Relaxed surfaces of Ba4HfCe3O12 (R-3c)

Miller indices refer to the conventional cell with roughly a = 12.3 Å, c = 14.9 Å. A slab's termination, or an adsorbate's site, needn't be the most stable one. Unless it was free, the lattice is the bulk crystal's, which may come from another functional.

A (10-11) slab (16 Ba, 12 Ce, 4 Hf and 48 O atoms), relaxed in r2SCAN with the first 40 atoms held:
80
Lattice="8.7104 0 0 -0.0715 8.7101 0 0 0 31.416" pbc="T T F"
O 8.38 0.165 12.255
Ba 2.07 2.087 12.343
O 0.151 3.991 12.343
Ba 2.045 6.443 12.333
Ba 6.4 6.433 12.343
O 4.483 8.334 12.343
Ba 6.426 2.078 12.353
O 3.973 4.504 12.431
O 2.07 0.168 14.246
O 0.127 6.427 14.234
O 4.471 2.16 14.266
O 6.302 4.503 14.281
Hf 4.212 4.247 14.52
Ce 8.567 4.247 14.52
Ce 4.177 8.602 14.52
Ce 8.532 8.602 14.52
O 8.297 2.067 14.806
O 2.123 3.991 14.76
O 3.953 6.334 14.775
O 6.354 8.326 14.794
O 4.451 3.99 16.61
O 3.942 0.16 16.698
Ba 2.025 2.061 16.698
Ba 6.38 2.051 16.708
O 8.273 4.503 16.698
Ba 1.999 6.416 16.688
Ba 6.354 6.406 16.698
O 0.045 8.329 16.786
O 6.478 0.098 18.621
O 0.096 1.947 18.636
O 1.999 4.499 18.589
O 4.435 6.391 18.601
Ce 4.177 4.211 18.875
Ce 8.532 4.211 18.875
Ce 4.141 8.566 18.875
Hf 8.496 8.566 18.875
O 3.918 2.031 19.149
O 8.257 6.474 19.115
O 1.875 8.324 19.13
O 6.354 3.923 19.161
O 3.912 0.053 8.014
O 8.243 4.49 8.017
Ba 2.278 2.07 8.149
Ba 6.55 2.294 8.135
O 4.411 3.778 8.064
Ba 6.69 6.64 8.138
Ba 1.97 6.751 8.149
O 0.003 8.375 8.116
O 6.572 0.341 9.908
O 0.334 2.027 9.93
O 2.078 4.797 9.901
O 4.766 6.464 9.909
Ce 4.259 4.296 10.142
Ce 8.634 4.304 10.122
Ce 4.26 8.626 10.124
Hf 8.578 8.699 10.163
O 8.21 6.574 10.322
O 1.932 8.275 10.34
O 3.821 2.07 10.379
O 6.448 3.809 10.363
O 8.386 0.051 20.991
Ba 1.972 1.979 21.138
O 0.064 4.034 21.111
O 3.917 4.467 21.099
Ba 1.903 6.407 21.105
Ba 6.332 6.379 21.142
O 4.338 8.34 21.112
Ba 6.352 1.999 21.179
O 4.179 2.114 22.928
O 6.245 4.218 22.926
O 8.508 6.377 22.91
O 1.948 8.557 22.915
Hf 4.122 4.231 23.001
O 8.499 2.025 23.205
Ce 8.548 4.192 23.244
Ce 4.13 8.516 23.245
O 6.305 8.53 23.211
Ce 8.466 8.566 23.176
O 2.059 4.172 23.283
O 4.132 6.302 23.28

A (01-12) slab (16 Ba, 12 Ce, 4 Hf and 48 O atoms), relaxed in r2SCAN with the first 32 atoms held:
80
Lattice="8.7104 0 0 0 12.3688 0 0 0 27.7484" pbc="T T F"
Ba 1.999 0 12.299
O 6.354 2.686 12.299
Ce 4.177 3.092 12.299
Ce 8.532 3.092 12.299
O 1.999 3.498 12.299
Ba 1.999 6.198 12.299
Ba 6.354 6.184 12.299
O 6.354 8.888 12.299
Ce 4.177 9.277 12.299
Ce 8.532 9.277 12.299
O 1.999 9.666 12.299
Ba 6.354 12.355 12.299
O 0.08 1.352 13.639
O 4.435 4.833 13.639
O 0.045 7.487 13.715
O 4.4 11.066 13.715
O 3.87 7.933 14.033
O 8.226 10.62 14.033
O 3.902 1.654 14.063
O 8.257 4.531 14.063
Hf 4.141 0 15.365
Ce 8.496 0 15.365
O 6.23 0.351 15.376
Ba 1.973 3.099 15.359
Ba 6.328 3.085 15.359
O 1.875 5.834 15.376
Ce 4.141 6.184 15.365
Hf 8.496 6.184 15.365
O 6.406 6.535 15.355
Ba 1.953 9.284 15.372
Ba 6.308 9.27 15.372
O 2.051 12.018 15.355
O 4.167 1.89 8.226
O 8.523 4.294 8.226
O 4.097 8.013 8.358
O 8.452 10.54 8.358
Ba 6.369 9.168 9.149
Ba 2.014 9.385 9.149
Ce 4.201 0.142 9.19
Ba 6.419 3.033 9.248
Ba 2.064 3.152 9.248
Ce 8.556 6.042 9.19
O 6.509 0.257 9.335
O 2.153 5.928 9.335
O 6.277 6.339 9.32
O 1.922 12.214 9.32
Hf 4.176 6.392 9.438
Hf 8.532 12.162 9.438
O 0.02 1.784 10.417
O 4.375 4.401 10.417
O 0.017 8.013 10.408
O 4.372 10.541 10.408
O 4.026 1.214 11.065
O 8.381 4.97 11.065
O 4.062 7.328 11.148
O 8.417 11.225 11.148
O 8.657 1.856 16.572
O 4.302 4.328 16.572
O 8.703 7.889 16.583
O 4.348 10.665 16.583
O 3.947 1.248 17.077
O 8.302 4.936 17.077
O 3.942 7.531 17.18
O 8.297 11.022 17.18
Ba 6.253 0.072 18.275
O 6.282 2.83 18.301
O 1.927 3.355 18.301
Ba 1.898 6.112 18.275
Ba 6.293 6.241 18.292
O 6.29 8.994 18.322
O 1.934 9.559 18.322
Ba 1.938 12.312 18.292
Ce 8.477 2.973 18.448
Ce 4.122 3.212 18.448
Ce 8.493 9.074 18.445
Ce 4.137 9.479 18.445
O 8.566 1.182 19.366
O 4.211 5.002 19.366
O 8.555 7.295 19.415
O 4.2 11.258 19.415

A (11-20) slab (16 Ba, 12 Ce, 4 Hf and 48 O atoms), relaxed in r2SCAN with the first 32 atoms held:
80
Lattice="8.7104 0 0 -0.1429 12.2669 0 0 0 27.8666" pbc="T T F"
O 6.373 6.144 12.08
O 6.478 12.257 12.08
Hf 0 0 12.431
Ce 4.355 0 12.431
Ba 2.142 3.067 12.431
Ba 6.497 3.067 12.445
Ce -0.071 6.133 12.431
Hf 4.284 6.133 12.431
Ba 2.07 9.2 12.417
Ba 6.426 9.2 12.431
O 2.09 0.01 12.781
O 2.194 6.123 12.781
O 8.451 1.651 13.734
O 4.543 4.483 13.734
O 8.345 7.86 13.782
O 4.506 10.541 13.782
O 4.523 7.436 14.084
O 8.328 10.964 14.084
O 4.626 1.332 14.18
O 8.369 4.801 14.18
O 2.142 3.067 15.134
O 2.07 9.2 15.117
Ce -0.036 3.067 15.523
Ce 4.319 3.067 15.523
Ba 2.096 6.14 15.516
Ba 6.451 6.14 15.53
Ce -0.107 9.2 15.523
Ce 4.248 9.2 15.523
Ba 2.045 12.26 15.516
Ba 6.4 12.26 15.53
O 6.497 3.067 15.912
O 6.426 9.2 15.929
O 4.406 1.165 8.411
O 8.588 4.968 8.411
O 4.324 7.2 8.378
O 8.527 11.201 8.378
O 2.07 9.2 9.14
O 2.142 3.067 9.175
Ce 4.31 2.964 9.332
Ce -0.026 3.169 9.332
Ce 4.232 8.996 9.335
Ce -0.091 9.404 9.335
Ba 2.174 0.018 9.398
Ba 2.109 6.116 9.398
Ba 6.542 0.011 9.474
Ba 6.452 6.122 9.474
O 6.497 3.067 9.633
O 6.426 9.2 9.59
O 0.084 7.47 10.607
O 4.056 10.93 10.607
O 0.181 1.259 10.728
O 4.103 4.875 10.728
O 4.165 1.842 11.216
O 0.119 4.292 11.216
O 4.071 7.847 11.229
O 0.07 10.553 11.229
O 0.153 1.18 16.74
O 4.13 4.953 16.74
O 0.051 7.265 16.682
O 4.09 11.135 16.682
O 4.183 1.77 17.411
O 0.101 4.364 17.411
O 4.076 7.95 17.414
O 0.065 10.451 17.414
O 6.415 0.073 18.391
O 6.579 6.06 18.391
Hf -0.056 6.335 18.401
Hf 4.197 12.066 18.401
Ce 0.029 0.132 18.64
Ba 6.497 3.067 18.591
Ce 4.254 6.002 18.64
Ba 6.426 9.2 18.646
O 2.294 0.043 18.705
Ba 2.142 3.067 18.689
O 1.99 6.09 18.705
Ba 2.07 9.2 18.823
O 8.566 7.958 19.485
O 4.285 10.442 19.485
O 8.658 1.878 19.612
O 4.336 4.256 19.612

A (21-31) slab (24 Ba, 18 Ce, 6 Hf and 72 O atoms), relaxed in r2SCAN with the first 43 atoms held:
120
Lattice="8.7104 0 0 -0.2144 19.4118 0 0 0 28.2269" pbc="T T F"
O 2.07 5.889 12.171
O 6.406 15.573 12.204
O 8.273 10.863 12.416
O 4.045 1.165 12.511
Ce 4.248 5.765 12.539
Ce 8.603 5.765 12.539
Ce 4.141 15.471 12.539
Hf 8.496 15.471 12.539
O 4.451 10.365 12.568
O 0.223 0.668 12.662
O 6.426 5.641 12.908
O 1.875 15.369 12.875
O 0.199 3.693 13.26
O 4.435 13.404 13.271
Ba 2.025 8.681 13.512
Ba 6.38 8.677 13.525
Ba 1.927 18.378 13.516
Ba 6.283 18.374 13.53
O 8.257 13.71 13.692
O 4.025 3.853 13.784
O 1.999 11.709 14.109
O 6.373 1.995 14.164
O 8.237 16.621 14.3
O 3.942 6.982 14.365
Hf 4.284 1.873 14.493
Ce 8.639 1.873 14.493
Ce 4.177 11.579 14.493
Ce 8.532 11.579 14.493
O 4.411 16.177 14.622
O 0.116 6.538 14.686
O 2.194 1.752 14.823
O 6.354 11.45 14.878
O 4.328 19.305 15.203
O 0.096 9.449 15.295
Ba 2.07 4.785 15.457
Ba 6.426 4.78 15.47
Ba 1.973 14.482 15.462
Ba 6.328 14.477 15.475
O 8.369 0.053 15.727
O 3.918 9.754 15.716
O 6.478 7.789 16.112
O 1.927 17.517 16.079
O 8.345 3.079 16.325
O 4.237 5.888 8.213
O 6.706 4.06 8.318
O 8.477 15.681 8.305
O 2.15 13.826 8.398
Ce 4.325 3.932 8.554
O 1.799 4.07 8.635
Ce 8.553 13.7 8.634
Ce 4.138 13.338 8.718
O 6.218 13.742 8.788
Hf 8.56 3.787 9.003
O -0.057 8.161 8.974
O 4.212 17.836 9.033
Ba 6.395 6.833 9.479
O 4.38 2.03 9.559
Ba 2.075 6.738 9.581
O -0.052 11.793 9.576
Ba 1.979 16.438 9.655
Ba 6.314 16.392 9.705
O 4.077 11.644 9.976
O 8.522 2.193 10.111
O 8.402 5.176 10.331
O 6.205 9.574 10.259
O 3.997 14.726 10.337
O 1.818 19.268 10.346
Ce 8.525 9.614 10.373
Ce 4.087 19.327 10.406
Ce 8.465 19.37 10.645
O 4.445 4.541 10.715
O 2.173 9.533 10.763
Hf 4.237 9.701 10.774
O -0.007 14.326 10.813
O 6.345 19.244 10.894
O 4.36 7.676 11.199
O -0.057 17.239 11.363
Ba 1.852 12.5 11.513
Ba 6.48 12.6 11.49
Ba 2.245 2.819 11.558
Ba 6.26 2.765 11.619
O 8.376 7.88 11.939
O 3.934 17.544 11.916
O 4.038 13.105 16.197
Ce 4.208 7.664 16.422
Ce 8.461 17.334 16.413
O 4.485 2.54 16.547
Hf 8.564 7.717 16.467
Ce 4.112 17.446 16.538
O 1.95 7.528 16.711
O -0.002 12.091 16.768
O 6.284 17.23 16.797
O -0.067 15.123 17.037
O 4.482 5.526 17.077
Ba 2.035 0.763 17.362
Ba 6.455 0.852 17.4
Ba 6.312 10.436 17.485
Ba 2.029 10.397 17.583
O 8.355 5.914 17.696
O 2.064 4.064 18.146
Hf 4.141 13.395 18.13
O 4.056 15.585 18.069
O 8.423 8.81 18.18
O 3.938 18.758 18.194
O 6.224 13.669 18.251
Ce 8.573 3.695 18.397
Ce 4.24 3.828 18.454
O 4.284 8.21 18.475
Ce 8.543 13.499 18.465
O 2.097 13.582 18.495
O -0.036 17.78 18.474
O 4.205 11.519 18.617
O 6.395 3.825 18.731
O 0.012 1.745 18.798
Ba 2.132 6.719 19.117
Ba 6.238 6.678 19.127
Ba 6.448 16.299 19.195
Ba 1.839 16.295 19.282
O 4.112 5.304 19.895
O 8.474 14.895 19.964
